Relaxed structures from a DFT study of a Si dangling bond (backed by three Si) near the interface of Si2N2O on Si(001)

They can include metastable forms and reference structures, such as a clean host or a free molecule. Learned potentials proposed many of the starting structures, and made any amorphous part.

A reaction's end (H8N50O25Si161, charge -1, net moment 1 μB), relaxed in r2SCAN:
244
Lattice="11.5491 0 0 0 11.5491 0 -0.0578 0.2343 28.0609" pbc="T T T"
O 7.343 7.459 0.105
N 11.314 0.223 0.181
N 3.498 3.321 0.348
Si 9.473 3.943 0.733
Si 9.878 7.853 0.728
Si 6.533 11.487 0.681
H 0.046 7.751 0.765
Si 1.369 0.34 0.894
Si 5.094 3.689 0.926
Si 5.882 7.631 0.886
Si 1.62 7.769 0.93
Si 9.68 0.093 1.009
Si 2.078 4.005 1.139
Si 5.806 1.806 2.112
Si 9.548 5.918 2.086
Si 5.95 9.652 2.108
Si 1.907 9.839 2.055
Si 9.514 2.077 2.241
Si 5.569 5.7 2.192
Si 9.681 9.651 2.257
Si 1.664 2.082 2.419
Si 1.926 5.946 2.382
Si 3.898 9.763 3.393
Si 3.8 1.921 3.49
Si 7.613 5.796 3.472
Si 7.616 1.994 3.593
Si 11.432 5.806 3.56
Si 7.752 9.643 3.607
Si 0.053 9.715 3.581
Si 11.342 2.042 3.734
Si 3.824 5.92 3.713
Si 3.817 0.052 4.898
Si 7.669 0.05 4.933
Si 3.819 3.873 4.89
Si 7.642 3.929 4.918
Si 7.657 7.704 4.921
Si 11.517 7.763 4.916
Si 3.854 7.898 4.926
Si 11.492 0.06 4.985
Si 11.46 3.963 5.02
Si 1.9 0.07 6.287
Si 5.737 0.073 6.279
Si 1.9 3.902 6.269
Si 5.724 3.93 6.274
Si 9.534 3.94 6.33
Si 1.907 7.786 6.274
Si 5.753 7.803 6.315
Si 9.586 7.752 6.296
Si 9.568 11.596 6.33
Si 1.9 1.998 7.645
Si 5.74 2.01 7.633
Si 1.922 5.83 7.614
Si 5.721 5.843 7.646
Si 9.577 1.998 7.66
Si 9.575 5.842 7.686
Si 1.886 9.702 7.652
Si 5.747 9.726 7.671
Si 9.564 9.677 7.678
Si 3.823 2.025 9.001
Si 7.652 2.007 9.016
Si 11.518 2.004 9.002
Si -0.005 5.806 8.986
Si 3.806 5.819 9.02
Si 7.64 5.832 9.028
Si 3.814 9.718 9.023
Si 11.517 9.693 9.019
Si 7.65 9.721 9.054
Si -0.005 7.728 10.327
Si 3.814 7.757 10.336
Si 3.823 0.127 10.371
Si 7.655 0.118 10.409
Si 11.525 0.094 10.367
Si -0.014 3.904 10.403
Si 3.803 3.906 10.424
Si 7.656 3.903 10.417
Si 7.638 7.764 10.361
Si 9.606 7.731 11.641
Si 9.608 0.107 11.728
Si 1.904 0.167 11.727
Si 5.713 7.725 11.708
Si 1.908 7.762 11.698
Si 5.721 0.131 11.769
Si 1.884 3.902 11.819
Si 5.726 3.881 11.79
Si 9.605 3.895 11.766
Si 9.62 9.658 12.95
Si 1.9 9.745 12.957
Si 5.692 9.679 12.985
Si 5.743 5.815 13.116
Si 1.918 5.874 13.119
Si 9.572 5.861 13.062
Si 9.654 1.983 13.178
Si 1.884 2 13.265
Si 5.716 2.012 13.253
Si 7.663 9.546 14.209
Si 3.771 9.701 14.341
Si -0.004 9.826 14.283
Si 11.491 5.991 14.395
Si 7.73 1.942 14.53
Si 3.849 5.803 14.515
Si 7.674 5.779 14.474
Si 3.788 1.99 14.712
Si 11.512 2.041 14.697
Si 7.66 11.373 15.596
Si 3.78 7.807 15.722
Si 7.598 7.752 15.736
Si -0.022 7.996 15.669
Si 7.824 3.89 15.906
Si 0.003 4.187 15.853
Si 3.799 11.448 15.911
Si 11.438 11.495 15.943
Si 3.808 4.005 16.09
Si 9.559 8.221 16.911
Si 5.848 10.696 16.896
Si 1.857 7.87 17.079
Si 5.652 8.184 17.063
Si 5.9 3.67 17.223
Si 9.368 11.121 17.166
Si 9.741 4.422 17.323
Si 1.802 4.647 17.324
Si 1.827 11.11 17.253
O 9.294 1.011 18.005
N 1.69 6.307 18.032
N 1.908 9.45 17.981
N 9.106 9.592 18.059
N 6.092 2.195 18.267
H 10.079 3.357 18.291
O 5.323 7.27 18.435
O 1.497 3.514 18.499
Si 9.774 6.583 18.468
N 1.934 0.666 18.603
N 6.316 4.695 18.624
Si 6.163 0.496 18.725
N 8.267 7.156 19.102
Si 1.732 2.21 19.419
Si 5.509 5.978 19.42
Si 8.858 1.461 19.487
Si 6.65 3.267 19.505
Si 8.309 8.851 19.482
N 4.864 11.217 19.611
Si 3.321 0.347 19.705
Si 1.119 6.559 19.681
N 11.026 7.05 19.653
Si 1.661 9.458 19.683
N 7.507 0.478 19.878
H 7.925 6.676 19.929
O 6.826 9.387 19.943
N 3.378 2.054 19.963
N 8.249 3.018 19.971
N 4.113 5.135 19.992
O 0.085 9.66 20.035
N 2.115 7.913 20.338
O 10.131 1.171 20.448
N 2.523 10.635 20.602
Si 4.125 3.413 20.661
Si 10.855 8.405 20.729
O 5.717 3.124 20.846
N 1.342 5.316 20.785
O 6.274 6.472 20.831
Si 5.519 10.014 20.75
N 0.814 2.491 20.942
N 9.237 8.793 20.95
Si 3.003 5.472 21.236
N 4.738 8.591 21.435
Si 7.502 0.337 21.594
Si 10.852 2.07 21.595
Si 8.438 3.267 21.685
O 10.05 3.498 21.791
Si 1.345 3.905 21.788
Si 3.086 8.129 21.802
N 3.063 3.879 21.873
N 6.035 11.134 21.992
H 7.697 4.44 22.125
Si 5.92 7.452 22.107
O -0.012 8.205 22.196
Si 2.422 10.781 22.275
N 8.722 10.98 22.343
N 8.042 1.773 22.492
N 3.069 6.579 22.51
Si 8.695 9.296 22.49
O 3.616 11.726 22.724
N 7.182 8.47 22.756
O 1.075 11.418 22.849
N 2.594 9.259 22.976
Si 5.139 0.323 23.219
N 10.756 1.425 23.217
Si 9.14 0.72 23.415
N 5.169 2.035 23.377
H 6.048 2.533 23.425
N 0.816 4.268 23.44
N 5.396 6.384 23.463
H 6.815 8.776 23.659
Si 11.113 8.081 23.758
Si 0.809 1.079 23.899
O 7.955 6.041 23.851
N 10.547 6.503 23.936
N 9.744 9.131 23.925
N 2.197 2.118 23.96
Si 3.791 5.96 23.976
Si 3.874 2.598 24.299
N 3.5 4.306 24.438
Si 11.335 5.111 24.436
Si 6.54 5.966 24.613
Si 2.219 9.364 24.633
Si 1.893 3.672 24.67
Si 9.22 5.935 24.808
N 5.416 11.359 24.815
N 0.905 8.221 24.854
N 8.525 11.576 24.91
N 9.892 4.353 25.018
H 1.815 10.7 24.958
H 5.253 10.408 25.115
O 6.542 4.465 25.224
Si 9.203 10.04 25.289
N 3.238 6.777 25.39
O 0.557 0.704 25.458
O 3.51 9.292 25.691
O 6.459 7.11 25.777
N 0.688 5.549 25.886
Si 1.548 6.988 25.88
N 4.118 2.065 25.966
Si 5.415 0.971 26.076
N 6.856 1.957 26.144
O 8.048 9.2 26.084
O 8.927 6.68 26.219
N 9.791 1.748 26.334
N 1.619 3.24 26.334
O 10.406 10.491 26.293
Si 8.254 0.988 26.377
Si 9.76 3.444 26.457
Si 10.968 0.479 26.558
Si 6.869 3.624 26.601
Si 7.731 7.709 26.61
Si 3.62 7.944 26.604
Si 2.931 2.427 27.141
Si 0.792 4.425 27.267
N 8.362 3.897 27.358
N 2.077 7.684 27.379
O 5.439 11.655 27.463
O 5.772 4.232 27.58
N 10.777 4.01 27.706
O 4.758 8.052 27.708
O 2.388 1.008 27.778
N 8.131 0.287 28.003

A reaction's end (H8N50O25Si161, charge -1, net moment 1 μB), relaxed in r2SCAN:
244
Lattice="11.5491 0 0 0 11.5491 0 -0.0578 0.2343 28.0609" pbc="T T T"
O 7.354 7.471 0.107
N 11.322 0.227 0.173
N 3.496 3.326 0.355
Si 9.488 3.907 0.728
Si 6.537 11.48 0.686
Si 1.379 0.326 0.901
Si 5.095 3.69 0.929
Si 5.89 7.624 0.877
Si 1.36 7.762 0.915
Si 9.697 0.093 0.995
Si 10.479 7.801 0.999
Si 2.075 4.017 1.148
Si 1.895 9.802 2.043
Si 5.811 1.804 2.11
Si 9.623 5.864 2.082
Si 5.957 9.64 2.103
Si 5.587 5.699 2.189
Si 9.524 2.059 2.254
Si 9.752 9.667 2.257
Si 1.67 2.081 2.416
Si 1.92 5.977 2.37
Si 7.643 5.811 3.445
Si 3.896 9.752 3.379
Si 3.805 1.917 3.49
Si 7.622 1.986 3.593
Si 11.472 5.774 3.601
Si 7.782 9.615 3.573
Si 0.089 9.741 3.621
Si 11.358 2.035 3.743
Si 3.826 5.925 3.694
Si 3.827 0.041 4.888
Si 3.829 3.878 4.878
Si 7.668 3.936 4.9
Si 7.678 7.7 4.918
Si 11.531 7.761 4.927
Si 3.867 7.894 4.921
Si 7.694 11.578 4.915
Si 11.509 0.071 5.018
Si 11.474 3.942 5.05
Si 1.924 0.069 6.3
Si 5.755 0.058 6.261
Si 1.924 3.894 6.278
Si 5.742 3.935 6.256
Si 9.539 3.932 6.34
Si 9.6 7.748 6.303
Si 1.924 7.782 6.278
Si 5.767 7.799 6.307
Si 9.575 11.593 6.339
Si 5.758 2.006 7.613
Si 1.934 5.827 7.618
Si 5.734 5.84 7.641
Si 1.919 1.994 7.656
Si 9.58 1.992 7.67
Si 9.584 5.838 7.691
Si 1.899 9.696 7.658
Si 5.759 9.721 7.667
Si 9.573 9.672 7.685
Si 3.846 2.021 8.999
Si 7.655 2.003 9.019
Si 11.528 1.999 9.003
Si 0.006 5.802 8.989
Si 3.82 5.815 9.019
Si 7.647 5.83 9.031
Si 3.828 9.713 9.025
Si 11.528 9.689 9.022
Si 7.657 9.717 9.057
Si 0.002 7.723 10.33
Si 3.824 7.752 10.339
Si -0.017 0.091 10.37
Si 3.835 0.123 10.372
Si 7.659 0.114 10.412
Si -0.007 3.899 10.405
Si 3.815 3.902 10.424
Si 7.661 3.9 10.42
Si 7.643 7.761 10.364
Si 9.611 7.727 11.644
Si 9.613 0.104 11.731
Si 1.913 0.164 11.728
Si 5.719 7.721 11.714
Si 1.915 7.758 11.7
Si 5.728 0.126 11.775
Si 1.893 3.897 11.819
Si 5.733 3.878 11.796
Si 9.611 3.89 11.768
Si 1.905 9.742 12.959
Si 5.695 9.674 12.991
Si 9.622 9.654 12.954
Si 5.747 5.811 13.122
Si 1.923 5.869 13.12
Si 9.575 5.856 13.065
Si 9.657 1.98 13.183
Si 1.889 1.996 13.267
Si 5.72 2.007 13.259
Si 7.665 9.542 14.215
Si 3.773 9.697 14.347
Si -0.001 9.823 14.286
Si 11.495 5.987 14.397
Si 7.733 1.938 14.536
Si 3.851 5.799 14.518
Si 7.678 5.774 14.479
Si 3.79 1.986 14.716
Si 11.516 2.037 14.7
Si 7.658 11.369 15.602
Si 7.598 7.747 15.741
Si 3.779 7.802 15.727
Si -0.021 7.993 15.672
Si 7.823 3.886 15.912
Si 0.003 4.184 15.857
Si 3.797 11.444 15.916
Si 11.438 11.491 15.947
Si 3.807 4.002 16.094
Si 9.558 8.219 16.913
Si 5.845 10.689 16.901
Si 1.855 7.865 17.085
Si 5.65 8.177 17.069
Si 5.896 3.668 17.229
Si 9.366 11.117 17.171
Si 9.74 4.417 17.327
Si 1.8 4.643 17.33
Si 1.826 11.105 17.259
O 9.289 1.006 18.01
N 1.688 6.303 18.038
N 1.906 9.445 17.988
N 9.102 9.588 18.063
N 6.085 2.192 18.272
H 10.078 3.353 18.297
O 5.319 7.267 18.443
O 1.496 3.509 18.503
Si 9.77 6.579 18.468
N 1.93 0.659 18.611
N 6.308 4.692 18.632
Si 6.156 0.493 18.729
N 8.26 7.15 19.102
Si 1.728 2.205 19.424
Si 5.503 5.975 19.429
Si 8.85 1.457 19.491
Si 6.642 3.263 19.511
Si 8.3 8.846 19.484
N 4.857 11.211 19.614
Si 3.315 0.341 19.715
Si 1.114 6.554 19.688
N 11.02 7.044 19.655
Si 1.655 9.453 19.689
N 7.499 0.475 19.882
H 7.918 6.67 19.928
O 6.817 9.382 19.943
N 3.372 2.049 19.972
N 8.241 3.015 19.977
N 4.107 5.135 20.006
O 0.077 9.655 20.038
N 2.106 7.909 20.348
O 10.123 1.166 20.452
N 2.518 10.627 20.612
Si 4.117 3.41 20.669
Si 10.846 8.4 20.729
N 1.336 5.312 20.792
O 6.269 6.47 20.84
Si 5.511 10.008 20.754
N 0.807 2.486 20.944
O 5.71 3.119 20.853
N 9.227 8.785 20.953
Si 2.996 5.47 21.25
N 4.727 8.587 21.441
Si 7.493 0.333 21.597
Si 10.845 2.065 21.598
Si 8.431 3.263 21.691
O 10.043 3.493 21.795
Si 1.338 3.899 21.792
Si 3.074 8.126 21.815
N 3.055 3.875 21.882
N 6.026 11.131 21.996
H 7.69 4.435 22.135
Si 5.907 7.448 22.115
O -0.022 8.195 22.195
Si 2.417 10.775 22.285
N 8.713 10.976 22.344
N 8.035 1.768 22.497
N 3.051 6.578 22.526
Si 8.683 9.292 22.491
O 3.609 11.726 22.726
N 7.166 8.473 22.756
O 1.069 11.418 22.849
N 2.59 9.256 22.995
Si 5.129 0.32 23.225
N 10.749 1.42 23.221
Si 9.133 0.714 23.417
N 5.163 2.032 23.387
H 6.043 2.529 23.428
N 0.802 4.257 23.442
N 5.378 6.382 23.472
H 6.787 8.804 23.645
Si 11.097 8.072 23.755
Si 0.808 1.08 23.898
O 7.942 6.056 23.869
N 10.529 6.496 23.941
N 9.731 9.123 23.923
N 2.194 2.119 23.964
Si 3.771 5.969 24
Si 3.869 2.6 24.308
N 3.49 4.309 24.449
Si 11.314 5.098 24.43
Si 6.523 5.96 24.618
Si 1.883 3.672 24.677
Si 2.195 9.356 24.652
Si 9.206 5.939 24.827
N 5.399 11.349 24.82
N 0.877 8.215 24.854
N 8.514 11.563 24.91
N 9.868 4.349 25.017
H 1.784 10.694 24.956
H 5.217 10.402 25.124
O 6.544 4.459 25.227
Si 9.2 10.032 25.289
N 3.207 6.783 25.415
O 0.559 0.707 25.458
O 3.458 9.293 25.743
O 6.432 7.104 25.781
N 0.668 5.529 25.878
Si 1.51 6.98 25.884
N 4.119 2.065 25.974
Si 5.41 0.964 26.08
N 6.854 1.947 26.145
O 8.068 9.186 26.11
O 8.914 6.682 26.244
N 9.786 1.736 26.322
N 1.622 3.233 26.34
O 10.407 10.487 26.289
Si 8.25 0.977 26.376
Si 9.754 3.43 26.45
Si 10.971 0.476 26.553
Si 6.867 3.614 26.604
Si 7.696 7.699 26.612
Si 3.551 7.94 26.66
Si 2.933 2.426 27.151
Si 0.791 4.415 27.268
N 8.362 3.879 27.365
N 1.99 7.669 27.398
O 5.445 11.647 27.465
O 5.77 4.225 27.579
H 10.013 8.184 27.649
N 10.779 3.981 27.697
O 4.72 8.019 27.734
O 2.398 1.004 27.788
N 8.138 0.282 28.006
